Relaxed structures from a DFT study of atomic H adsorbed on Si-terminated C54-TiSi2(111) precovered with 4.4 CH3CH(CH3)O per nm²

They can include metastable forms and reference structures, such as a clean host or a free molecule. Learned potentials proposed many of the starting structures, and made any amorphous part.

A slab (C18H43O6Si48Ti24), relaxed in rev-vdW-DF2 with the first 30 atoms held:
139
Lattice="11.8869 0 0 -3.2621 11.4608 0 0 0 25" pbc="T T F"
Si 0.07 2.651 6
Si 6.014 2.651 6
Si 2.945 6.471 6
Si 8.889 6.471 6
Si -0.123 10.292 6
Si 5.82 10.292 6
Si 3.042 1.896 6.934
Si 8.986 1.896 6.934
Si -0.026 5.716 6.934
Si 5.917 5.716 6.934
Si 2.849 9.536 6.934
Si 8.792 9.536 6.934
Ti 5.072 0.384 7.256
Ti 11.016 0.384 7.256
Ti 2.004 4.204 7.256
Ti 7.947 4.204 7.256
Ti -1.065 8.024 7.256
Ti 4.879 8.024 7.256
Ti -0.968 3.448 8.19
Ti 4.975 3.448 8.19
Ti 1.907 7.269 8.19
Ti 7.85 7.269 8.19
Ti -1.162 11.089 8.19
Ti 4.782 11.089 8.19
Si 1.062 1.936 8.512
Si 7.005 1.936 8.512
Si 3.937 5.757 8.512
Si 9.88 5.757 8.512
Si 0.868 9.577 8.512
Si 6.812 9.577 8.512
Si 3.984 1.197 9.448
Si 9.931 1.2 9.443
Si 3.78 8.824 9.444
Si -2.155 8.854 9.438
Si 0.947 5.031 9.457
Si 6.912 5.036 9.458
Si 8.867 3.442 9.711
Si 2.933 3.456 9.729
Si -0.163 7.276 9.721
Si 5.787 7.26 9.739
Si 2.737 11.083 9.704
Si 8.669 11.101 9.717
Si -0.053 2.653 10.53
Si 5.88 2.675 10.533
Si -0.263 10.347 10.544
Si 5.687 10.355 10.554
Si 2.869 6.528 10.71
Si 8.82 6.54 10.655
Ti 1.998 1.176 11.119
Ti 7.917 1.174 11.073
Ti -1.075 4.956 11.094
Ti 4.898 4.972 11.102
Ti 7.702 8.842 11.055
Ti 1.768 8.86 11.104
Ti 4.973 0.407 11.863
Ti 10.922 0.395 11.949
Ti 7.89 4.246 11.899
Ti 1.923 4.253 11.932
Si 0.797 6.565 12.028
Ti -1.226 8.036 11.983
Ti 4.738 7.97 12.001
Si 6.85 6.505 12.139
Si 3.882 2.687 12.222
Si 9.801 2.668 12.188
Si -2.175 10.38 12.173
Si 3.734 10.378 12.205
Si 0.27 2.616 12.873
Si 6.244 2.57 12.881
Si 6.076 9.968 12.885
Si 0.121 10.153 13.05
Si 3.905 5.464 13.428
Si 9.411 5.683 13.405
H 2.317 5.146 13.543
O 3.824 7.17 13.746
O 9.655 7.384 13.71
O 6.969 11.045 13.903
H 3.048 8.877 14.54
H 1.213 7.206 14.63
H 7.105 7.728 14.624
H 9.144 9.157 14.575
H 9.537 1.331 14.741
O 0.28 10.181 14.732
H 5.854 0.078 14.84
H 10.455 3.242 14.85
O 4.42 5.022 14.947
O 9.955 5.246 14.915
C 3.271 7.866 14.923
C 9.225 8.114 14.929
H 3.459 0.777 15.02
C 9.919 0.36 15.102
H 4.788 2.987 15.086
H 0.103 1.014 15.234
H 2.304 3.33 15.253
H 4.709 10.901 15.34
C 1.987 7.228 15.413
C 7.868 7.637 15.409
H 8.107 3.396 15.611
C 10.184 4.015 15.595
H -0.633 8.333 15.646
H 5.262 8.33 15.605
C 0.553 11.334 15.554
C 4.382 3.811 15.708
H 2.163 6.208 15.779
H 7.899 6.592 15.753
C 2.05 11.45 15.796
C 11.225 0.525 15.857
H 0.332 4.624 15.945
C 5.599 11.136 15.94
C 4.324 7.935 16.012
C -1.612 8.021 16.02
C 2.958 3.473 16.127
H 1.596 7.832 16.246
H 8.34 10.995 16.157
C 8.92 3.593 16.328
H 7.564 8.264 16.262
H 2.417 10.556 16.326
H 5.548 0.876 16.406
H 4.518 6.939 16.427
H -1.557 7.003 16.419
H 5.989 10.207 16.38
C -0.518 4.24 16.524
H 6.281 4.354 16.588
H 2.942 2.55 16.724
H 2.548 4.283 16.749
H -1.295 11.136 16.68
H 8.551 0.34 16.761
H 11.072 1.125 16.767
H 3.982 8.604 16.817
H -1.895 8.709 16.832
H 9.093 2.682 16.921
C 5.289 4.02 16.913
C -0.212 11.175 16.86
H -0.213 3.304 17.014
H 8.601 4.391 17.017
H -0.774 4.975 17.304
H 0.092 10.244 17.363
H 3.263 0.553 17.54
H 5.4 3.086 17.486
H 4.864 4.785 17.582

A slab (C18H43O6Si48Ti24), relaxed in rev-vdW-DF2 with the first 30 atoms held:
139
Lattice="11.8869 0 0 -3.2621 11.4608 0 0 0 25" pbc="T T F"
Si 0.07 2.651 6
Si 6.014 2.651 6
Si 2.945 6.471 6
Si 8.889 6.471 6
Si -0.123 10.292 6
Si 5.82 10.292 6
Si 3.042 1.896 6.934
Si 8.986 1.896 6.934
Si -0.026 5.716 6.934
Si 5.917 5.716 6.934
Si 2.849 9.536 6.934
Si 8.792 9.536 6.934
Ti 5.072 0.384 7.256
Ti 11.016 0.384 7.256
Ti 2.004 4.204 7.256
Ti 7.947 4.204 7.256
Ti -1.065 8.024 7.256
Ti 4.879 8.024 7.256
Ti -0.968 3.448 8.19
Ti 4.975 3.448 8.19
Ti 1.907 7.269 8.19
Ti 7.85 7.269 8.19
Ti -1.162 11.089 8.19
Ti 4.782 11.089 8.19
Si 1.062 1.936 8.512
Si 7.005 1.936 8.512
Si 3.937 5.757 8.512
Si 9.88 5.757 8.512
Si 0.868 9.577 8.512
Si 6.812 9.577 8.512
Si 3.983 1.199 9.45
Si 9.93 1.202 9.441
Si 3.779 8.824 9.443
Si -2.153 8.857 9.437
Si 0.945 5.029 9.454
Si 6.91 5.036 9.453
Si 8.868 3.444 9.71
Si 2.932 3.461 9.725
Si -0.161 7.276 9.716
Si 5.789 7.261 9.741
Si 2.736 11.086 9.708
Si 8.668 11.101 9.712
Si -0.052 2.652 10.541
Si 5.886 2.676 10.54
Si -0.257 10.347 10.549
Si 5.688 10.356 10.552
Si 2.883 6.531 10.719
Si 8.825 6.542 10.66
Ti 1.992 1.174 11.121
Ti 7.918 1.175 11.076
Ti -1.075 4.953 11.092
Ti 4.907 4.97 11.109
Ti 7.7 8.84 11.052
Ti 1.772 8.857 11.109
Ti 4.965 0.4 11.872
Ti 10.922 0.401 11.94
Ti 7.877 4.239 11.889
Ti 1.914 4.255 11.924
Si 0.807 6.564 12.02
Ti -1.208 8.04 11.968
Ti 4.76 7.97 12.004
Si 3.879 2.688 12.193
Si 9.797 2.672 12.193
Si 6.874 6.507 12.155
Si -2.183 10.366 12.158
Si 3.731 10.373 12.206
Si 0.256 2.633 12.896
Si 6.231 2.569 12.9
Si 6.073 9.988 12.882
Si 0.1 10.171 13.073
Si 3.911 5.431 13.438
Si 9.366 5.676 13.417
H 2.29 5.242 13.484
O 9.774 7.338 13.732
O 3.985 7.131 13.8
O 6.989 11.074 13.865
H 1.415 7.57 14.559
H 7.321 8.169 14.59
H 3.483 8.906 14.652
H -2.312 9.144 14.65
H 9.971 1.383 14.849
H 3.731 2.858 14.83
O 0.122 10.156 14.765
H 2.569 11.256 14.816
O 9.802 5.154 14.938
H 9.114 3.198 14.959
O 4.271 4.86 14.968
C 3.516 7.858 14.994
C 9.452 8.096 14.969
C 10.111 0.328 15.131
H 3.537 0.731 15.125
H 0.375 0.501 15.247
H 4.726 11.421 15.297
C 2.123 7.42 15.387
C 8.016 7.854 15.381
H 1.705 4.166 15.506
C 3.817 3.651 15.6
H 7.829 6.797 15.611
C 0.555 11.237 15.614
C 9.419 3.99 15.673
H 2.103 6.369 15.697
H -0.42 7.914 15.721
H -0.437 3.239 15.806
H 5.523 8.004 15.786
C 2.065 11.192 15.794
C 11.423 0.157 15.873
C 5.637 11.305 15.899
H 7.372 4.648 15.966
H 5.808 2.975 16.11
C 4.52 7.72 16.125
C -1.446 7.8 16.081
H 8.321 10.56 16.123
C 2.45 3.838 16.244
H 1.781 8.033 16.234
H 5.744 10.249 16.19
H 7.802 8.434 16.292
H 2.361 10.25 16.28
H 5.677 0.567 16.415
C 10.632 3.544 16.474
H 4.556 6.687 16.492
H -1.587 6.793 16.487
C 4.873 3.252 16.616
C 8.232 4.318 16.567
H 2.105 2.879 16.664
H 8.781 0.442 16.817
H 11.42 0.739 16.806
H -1.259 11.114 16.803
H -1.602 8.54 16.882
C -0.171 11.117 16.946
H 4.229 8.388 16.952
H 10.374 2.701 17.133
H 7.928 3.426 17.137
H -0.897 4.375 17.102
H 2.497 4.575 17.063
H 4.529 2.4 17.219
H 5.077 4.095 17.294
H 8.494 5.113 17.284
H 0.118 10.184 17.454
H 3.352 0.499 17.604

A slab (C18H43O6Si48Ti24), relaxed in rev-vdW-DF2 with the first 30 atoms held:
139
Lattice="11.8869 0 0 -3.2621 11.4608 0 0 0 25" pbc="T T F"
Si 0.07 2.651 6
Si 6.014 2.651 6
Si 2.945 6.471 6
Si 8.889 6.471 6
Si -0.123 10.292 6
Si 5.82 10.292 6
Si 3.042 1.896 6.934
Si 8.986 1.896 6.934
Si -0.026 5.716 6.934
Si 5.917 5.716 6.934
Si 2.849 9.536 6.934
Si 8.792 9.536 6.934
Ti 5.072 0.384 7.256
Ti 11.016 0.384 7.256
Ti 2.004 4.204 7.256
Ti 7.947 4.204 7.256
Ti -1.065 8.024 7.256
Ti 4.879 8.024 7.256
Ti -0.968 3.448 8.19
Ti 4.975 3.448 8.19
Ti 1.907 7.269 8.19
Ti 7.85 7.269 8.19
Ti -1.162 11.089 8.19
Ti 4.782 11.089 8.19
Si 1.062 1.936 8.512
Si 7.005 1.936 8.512
Si 3.937 5.757 8.512
Si 9.88 5.757 8.512
Si 0.868 9.577 8.512
Si 6.812 9.577 8.512
Si 3.988 1.2 9.445
Si 9.93 1.194 9.443
Si -2.162 8.845 9.432
Si 3.797 8.838 9.428
Si 0.94 5.025 9.454
Si 6.906 5.027 9.456
Si 8.867 3.441 9.712
Si 2.933 3.458 9.723
Si -0.179 7.279 9.7
Si 5.795 7.26 9.733
Si 2.726 11.094 9.724
Si 8.67 11.093 9.715
Si -0.069 2.661 10.518
Si 5.876 2.656 10.549
Si -0.233 10.382 10.57
Si 5.701 10.358 10.562
Si 2.897 6.517 10.701
Si 8.802 6.519 10.659
Ti 1.785 8.828 11.024
Ti 1.964 1.194 11.061
Ti 7.906 1.17 11.068
Ti -1.084 4.952 11.095
Ti 4.894 4.96 11.103
Ti 7.715 8.837 11.055
Ti 10.939 0.39 11.942
Ti 1.933 4.24 11.933
Ti 7.895 4.236 11.91
Ti 4.983 0.387 11.966
Si 0.799 6.528 11.964
Ti -1.247 7.979 11.979
Ti 4.753 7.979 11.983
Si 6.833 6.493 12.138
Si 3.895 2.676 12.2
Si 9.803 2.658 12.186
Si -2.153 10.386 12.154
Si 3.767 10.359 12.168
Si 0.278 2.603 12.853
Si 6.275 2.574 12.894
Si 0.23 9.82 12.87
Si 6.129 9.931 12.89
Si 3.899 5.51 13.411
Si 9.404 5.648 13.449
H 2.326 5.106 13.567
O 3.761 7.218 13.703
O 9.573 7.368 13.69
O 0.967 10.942 13.936
O 6.914 11.09 13.909
H 2.981 8.924 14.484
H 8.935 9.143 14.454
H 9.434 1.421 14.601
H 1.213 7.157 14.672
H 1.819 0.291 14.785
H 2.904 1.693 14.844
H 7.101 7.462 14.79
O 4.434 5.164 14.948
C 3.244 7.925 14.881
C 9.164 8.145 14.873
C 9.765 0.461 15.04
H 4.543 3.098 15.019
H 10.318 3.261 14.999
O 10.007 5.306 14.969
H 4.527 11.05 15.133
H 0.607 4.478 15.19
C 2.663 0.737 15.331
H -0.105 1.186 15.347
H -0.65 8.534 15.309
C 0.585 11.254 15.315
C 2 7.258 15.435
H 5.529 1.145 15.48
H 6.762 4.12 15.452
C 7.915 7.576 15.52
H 5.239 8.48 15.478
C 4.631 3.968 15.696
C 10.413 4.134 15.672
H 2.232 6.265 15.842
C -1.565 8.254 15.848
H 0.285 10.296 15.769
C 5.353 11.311 15.809
C 10.997 0.653 15.901
C 4.333 8.057 15.929
C 5.082 0.303 16.03
H 8.111 6.601 15.988
C -0.019 4.307 16.077
H 2.571 10.968 16.11
H 8.129 11.133 16.212
H 2.564 3.818 16.34
C 6.035 4.016 16.271
H 1.602 7.878 16.255
H 7.578 8.274 16.303
H 2.349 0.934 16.369
H 4.579 7.077 16.356
H -1.388 7.297 16.355
H 5.674 10.414 16.356
H 8.242 0.587 16.538
H 0.343 3.406 16.595
H 8.485 3.73 16.593
H -1.785 9.031 16.598
H 3.994 8.73 16.732
H 10.749 1.23 16.803
H 6.261 3.099 16.837
C 3.567 3.872 16.782
H 0.084 5.166 16.759
C 9.516 3.949 16.89
H 6.139 4.88 16.948
H 4.821 0.639 17.046
H 3.723 2.974 17.398
H 3.617 4.754 17.439
H 9.881 3.125 17.52
H 9.52 4.867 17.498

A slab (C18H43O6Si48Ti24), relaxed in rev-vdW-DF2 with the first 30 atoms held:
139
Lattice="11.8869 0 0 -3.2621 11.4608 0 0 0 25" pbc="T T F"
Si 0.07 2.651 6
Si 6.014 2.651 6
Si 2.945 6.471 6
Si 8.889 6.471 6
Si -0.123 10.292 6
Si 5.82 10.292 6
Si 3.042 1.896 6.934
Si 8.986 1.896 6.934
Si -0.026 5.716 6.934
Si 5.917 5.716 6.934
Si 2.849 9.536 6.934
Si 8.792 9.536 6.934
Ti 5.072 0.384 7.256
Ti 11.016 0.384 7.256
Ti 2.004 4.204 7.256
Ti 7.947 4.204 7.256
Ti -1.065 8.024 7.256
Ti 4.879 8.024 7.256
Ti -0.968 3.448 8.19
Ti 4.975 3.448 8.19
Ti 1.907 7.269 8.19
Ti 7.85 7.269 8.19
Ti -1.162 11.089 8.19
Ti 4.782 11.089 8.19
Si 1.062 1.936 8.512
Si 7.005 1.936 8.512
Si 3.937 5.757 8.512
Si 9.88 5.757 8.512
Si 0.868 9.577 8.512
Si 6.812 9.577 8.512
Si 3.986 1.197 9.448
Si 9.933 1.2 9.443
Si 3.784 8.826 9.444
Si -2.158 8.853 9.436
Si 0.951 5.03 9.456
Si 6.913 5.037 9.463
Si 8.868 3.444 9.713
Si 2.934 3.457 9.734
Si -0.163 7.275 9.725
Si 5.789 7.261 9.737
Si 2.736 11.08 9.699
Si 8.669 11.102 9.723
Si -0.052 2.651 10.529
Si 5.873 2.679 10.517
Si -0.268 10.342 10.54
Si 5.691 10.359 10.57
Si 2.87 6.529 10.713
Si 8.825 6.537 10.662
Ti 1.998 1.17 11.111
Ti 7.909 1.181 11.055
Ti -1.067 4.951 11.079
Ti 4.894 4.974 11.115
Ti 7.705 8.843 11.058
Ti 1.768 8.86 11.098
Ti 4.977 0.409 11.853
Ti 1.928 4.253 11.946
Ti 7.908 4.252 11.909
Ti 10.914 0.39 11.962
Si 0.8 6.56 12.035
Ti -1.231 8.022 11.994
Ti 4.741 7.98 11.993
Si 6.845 6.507 12.129
Si 3.871 2.682 12.232
Si 9.805 2.668 12.2
Si -2.172 10.373 12.184
Si 3.739 10.386 12.199
Si 6.23 2.579 12.85
Si 0.285 2.588 12.866
Si 6.103 9.935 12.906
Si 0.142 10.118 13.021
Si 3.901 5.505 13.445
Si 9.47 5.628 13.437
H 2.322 5.127 13.583
O 3.801 7.214 13.735
O 9.661 7.34 13.718
O 6.924 11.084 13.907
H 2.932 8.914 14.46
H 8.055 1.225 14.55
H 8.998 9.066 14.577
H 1.241 7.121 14.719
H 7.09 7.478 14.714
O 0.374 10.177 14.694
H 4.303 0.687 14.809
O 10.159 5.228 14.907
C 3.247 7.946 14.891
C 9.19 8.039 14.939
H 1.808 0.653 14.951
H 10.037 3.166 14.95
O 4.439 5.099 14.97
H 10.483 1.252 15.074
H 4.074 3.052 15.059
C 9.924 0.308 15.175
H 0.533 3.973 15.257
C 8.447 0.597 15.364
H 6.516 3.576 15.387
H 5.201 8.681 15.439
H 4.603 11.124 15.393
C 0.532 11.394 15.449
C 2.032 7.253 15.473
C 7.899 7.427 15.456
C 10.286 4.005 15.629
H -0.675 8.459 15.595
C 4.403 3.879 15.72
H 8.042 6.378 15.75
C 2.423 0.463 15.846
H 2.291 6.277 15.901
C 4.35 8.168 15.91
C -1.611 8.059 16
C -0.161 3.887 16.105
H 8.309 10.713 16.102
C 5.808 3.606 16.228
H 8.292 1.128 16.316
H 4.701 7.209 16.316
H 1.62 7.887 16.271
H 2.401 10.728 16.322
C 7.26 10.959 16.312
H 2.509 1.404 16.409
H -1.444 7.053 16.402
H 7.583 7.981 16.352
H 8.283 4.086 16.46
H 2.395 4.158 16.517
H 6.696 10.029 16.474
H -1.355 11.185 16.479
H 0.011 2.919 16.604
C 1.415 11.087 16.649
H 3.976 8.797 16.734
H 5.858 2.645 16.764
C 9.318 4.006 16.805
H 0.059 4.694 16.823
H -1.933 8.722 16.82
C 3.422 4.028 16.877
H 6.111 4.41 16.918
H 10.484 0.088 17.241
H 4.822 0.527 17.266
H 0.948 10.31 17.275
H 9.42 3.076 17.388
H 3.453 3.137 17.523
H 3.697 4.901 17.489
H 9.536 4.854 17.473

A slab (C18H43O6Si48Ti24), relaxed in rev-vdW-DF2 with the first 30 atoms held:
139
Lattice="11.8869 0 0 -3.2621 11.4608 0 0 0 25" pbc="T T F"
Si 0.07 2.651 6
Si 6.014 2.651 6
Si 2.945 6.471 6
Si 8.889 6.471 6
Si -0.123 10.292 6
Si 5.82 10.292 6
Si 3.042 1.896 6.934
Si 8.986 1.896 6.934
Si -0.026 5.716 6.934
Si 5.917 5.716 6.934
Si 2.849 9.536 6.934
Si 8.792 9.536 6.934
Ti 5.072 0.384 7.256
Ti 11.016 0.384 7.256
Ti 2.004 4.204 7.256
Ti 7.947 4.204 7.256
Ti -1.065 8.024 7.256
Ti 4.879 8.024 7.256
Ti -0.968 3.448 8.19
Ti 4.975 3.448 8.19
Ti 1.907 7.269 8.19
Ti 7.85 7.269 8.19
Ti -1.162 11.089 8.19
Ti 4.782 11.089 8.19
Si 1.062 1.936 8.512
Si 7.005 1.936 8.512
Si 3.937 5.757 8.512
Si 9.88 5.757 8.512
Si 0.868 9.577 8.512
Si 6.812 9.577 8.512
Si 3.985 1.197 9.448
Si 9.933 1.2 9.444
Si 3.784 8.825 9.442
Si -2.156 8.855 9.436
Si 0.949 5.028 9.455
Si 6.912 5.036 9.46
Si 8.868 3.443 9.712
Si 2.933 3.459 9.734
Si -0.162 7.274 9.721
Si 5.79 7.261 9.738
Si 2.735 11.08 9.7
Si 8.67 11.102 9.723
Si -0.053 2.65 10.535
Si 5.875 2.677 10.521
Si -0.267 10.344 10.541
Si 5.691 10.359 10.566
Si 2.875 6.528 10.716
Si 8.826 6.539 10.661
Ti 1.996 1.172 11.111
Ti 7.909 1.18 11.058
Ti -1.069 4.951 11.081
Ti 4.898 4.972 11.115
Ti 7.706 8.844 11.058
Ti 1.769 8.856 11.095
Ti 4.974 0.408 11.857
Ti 1.923 4.251 11.945
Ti 7.901 4.25 11.904
Ti 10.915 0.39 11.963
Si 0.804 6.559 12.03
Ti -1.223 8.024 11.986
Ti 4.744 7.976 11.993
Si 6.853 6.507 12.133
Si 3.871 2.681 12.224
Si 9.803 2.667 12.197
Si -2.168 10.373 12.188
Si 3.734 10.38 12.196
Si 0.277 2.598 12.879
Si 6.225 2.588 12.861
Si 6.097 9.937 12.899
Si 0.152 10.111 13.027
Si 3.906 5.481 13.449
Si 9.454 5.637 13.429
H 2.319 5.135 13.579
O 9.704 7.339 13.727
O 3.849 7.192 13.751
O 6.913 11.076 13.909
H 7.96 1.114 14.54
H 3.046 8.922 14.479
H 9.156 9.098 14.601
H 1.27 7.22 14.674
H 7.137 7.683 14.671
O 0.377 10.106 14.7
H 4.356 0.589 14.923
O 10.101 5.18 14.902
C 3.307 7.936 14.905
H 1.858 0.629 14.988
H 10.39 1.28 15.043
H 3.8 3.022 14.994
H 9.668 3.158 14.951
O 4.422 5.009 14.965
C 9.264 8.055 14.951
C 9.882 0.311 15.166
C 8.394 0.526 15.362
H 0.22 3.548 15.428
C 2.049 7.292 15.447
C 7.922 7.532 15.425
H 4.598 11.025 15.421
H 6.246 3.194 15.538
H 5.269 8.6 15.511
C 0.543 11.284 15.511
C 9.989 3.963 15.642
H -0.595 8.332 15.648
C 4.172 3.797 15.694
H 7.968 6.463 15.672
C 2.436 0.37 15.89
H 2.251 6.295 15.852
C 4.398 8.094 15.948
C -1.559 7.985 16.032
H 8.317 10.799 16.092
C -0.53 3.644 16.228
H 8.221 1.07 16.305
C 5.48 3.34 16.314
H 2.146 4.295 16.318
H 7.966 4.38 16.294
H 4.717 7.113 16.326
H 1.654 7.924 16.255
H 7.636 8.07 16.34
C 7.262 11.013 16.312
H -1.462 6.964 16.421
H 2.366 10.539 16.422
H 2.527 1.271 16.513
H 6.735 10.068 16.503
H -1.382 11.07 16.46
C 8.939 4.129 16.732
C 1.372 10.896 16.727
H -0.554 2.704 16.803
C 3.118 4.054 16.765
H 4.027 8.703 16.789
H 5.348 2.393 16.857
H -0.218 4.456 16.903
H -1.855 8.655 16.856
H 5.84 4.102 17.023
H 10.478 0.16 17.229
H 8.826 3.197 17.307
H 0.866 10.096 17.29
H 4.768 0.296 17.4
H 2.989 3.166 17.401
H 3.433 4.89 17.409
H 9.233 4.931 17.428

A slab (C18H42O6Si48Ti24), relaxed in rev-vdW-DF2 with the first 30 atoms held:
138
Lattice="11.8869 0 0 -3.2621 11.4608 0 0 0 25" pbc="T T F"
Si 0.07 2.651 6
Si 6.014 2.651 6
Si 2.945 6.471 6
Si 8.889 6.471 6
Si -0.123 10.292 6
Si 5.82 10.292 6
Si 3.042 1.896 6.934
Si 8.986 1.896 6.934
Si -0.026 5.716 6.934
Si 5.917 5.716 6.934
Si 2.849 9.536 6.934
Si 8.792 9.536 6.934
Ti 5.072 0.384 7.256
Ti 11.016 0.384 7.256
Ti 2.004 4.204 7.256
Ti 7.947 4.204 7.256
Ti -1.065 8.024 7.256
Ti 4.879 8.024 7.256
Ti -0.968 3.448 8.19
Ti 4.975 3.448 8.19
Ti 1.907 7.269 8.19
Ti 7.85 7.269 8.19
Ti -1.162 11.089 8.19
Ti 4.782 11.089 8.19
Si 1.062 1.936 8.512
Si 7.005 1.936 8.512
Si 3.937 5.757 8.512
Si 9.88 5.757 8.512
Si 0.868 9.577 8.512
Si 6.812 9.577 8.512
Si 3.983 1.195 9.449
Si 9.934 1.204 9.444
Si -2.15 8.844 9.441
Si 3.785 8.822 9.443
Si 0.953 5.028 9.456
Si 6.897 5.034 9.457
Si 2.926 3.449 9.72
Si 8.867 3.451 9.711
Si -0.144 7.261 9.744
Si 5.787 7.263 9.735
Si 2.735 11.078 9.697
Si 8.671 11.098 9.723
Si -0.05 2.65 10.547
Si 5.877 2.676 10.516
Si -0.264 10.336 10.541
Si 5.694 10.366 10.559
Si 2.854 6.53 10.681
Si 8.825 6.537 10.674
Ti 1.99 1.156 11.113
Ti 7.911 1.184 11.058
Ti -1.053 4.964 11.087
Ti 4.885 4.976 11.094
Ti 7.706 8.84 11.054
Ti 1.764 8.852 11.093
Ti 4.97 0.407 11.855
Ti 1.926 4.248 11.91
Ti 7.878 4.249 11.904
Ti 10.91 0.387 11.959
Ti -1.187 8.005 11.994
Ti 4.729 7.965 12.002
Si 6.838 6.509 12.146
Si 3.845 2.676 12.215
Si 9.807 2.679 12.184
Si 0.891 6.527 12.179
Si -2.173 10.351 12.182
Si 3.736 10.389 12.183
Si 0.276 2.612 12.903
Si 6.193 2.598 12.86
Si 6.092 9.928 12.888
Si 0.144 10.121 13.028
Si 9.438 5.638 13.427
Si 3.445 5.615 13.455
O 3.736 7.308 13.734
O 9.741 7.326 13.744
O 6.902 11.073 13.898
H 7.921 1.091 14.525
H 3.087 9.088 14.499
H 7.188 7.77 14.644
H 9.256 9.107 14.613
O 0.35 10.154 14.703
H 1.248 7.42 14.788
H 4.239 0.672 14.895
H 3.397 3.136 14.941
H 9.418 3.139 14.895
O 9.991 5.129 14.923
C 3.308 8.088 14.917
H 10.349 1.286 15.022
O 4.008 5.126 14.954
C 9.316 8.06 14.962
C 9.855 0.312 15.15
H 1.752 0.595 15.052
C 8.363 0.503 15.341
C 7.949 7.595 15.417
H 5.339 8.619 15.416
H 4.584 10.993 15.39
H 5.81 3.249 15.541
C 2.047 7.525 15.536
C 0.49 11.341 15.505
C 9.706 3.917 15.63
H -0.104 3.291 15.66
C 3.748 3.904 15.661
H 7.949 6.529 15.672
H -0.554 8.307 15.694
C 2.37 0.354 15.932
C 4.46 8.169 15.898
H 7.642 4.444 16.027
H 2.229 6.557 16.012
C -1.522 7.945 16.053
H 8.294 10.814 16.084
H 1.729 4.476 16.216
H 8.18 1.032 16.29
C 5.046 3.452 16.306
H 4.732 7.166 16.256
H 1.691 8.23 16.299
H 7.668 8.152 16.322
C 7.24 11.028 16.303
C -0.918 3.503 16.368
H -1.431 6.909 16.401
H 2.375 10.684 16.353
H 6.714 10.085 16.506
H -1.39 11.02 16.509
H 2.436 1.25 16.566
C 8.54 4.144 16.582
C 2.66 4.152 16.698
C 1.381 11.006 16.692
H 4.173 8.796 16.757
H 4.891 2.536 16.894
H -1.827 8.583 16.899
H 10.793 2.606 16.982
H 5.422 4.238 16.979
H -0.595 4.318 17.036
H 8.305 3.221 17.134
H 10.456 0.184 17.214
H 4.77 0.422 17.345
H 2.45 3.235 17.27
H 8.788 4.93 17.314
H 0.93 10.198 17.29
H 2.984 4.928 17.409
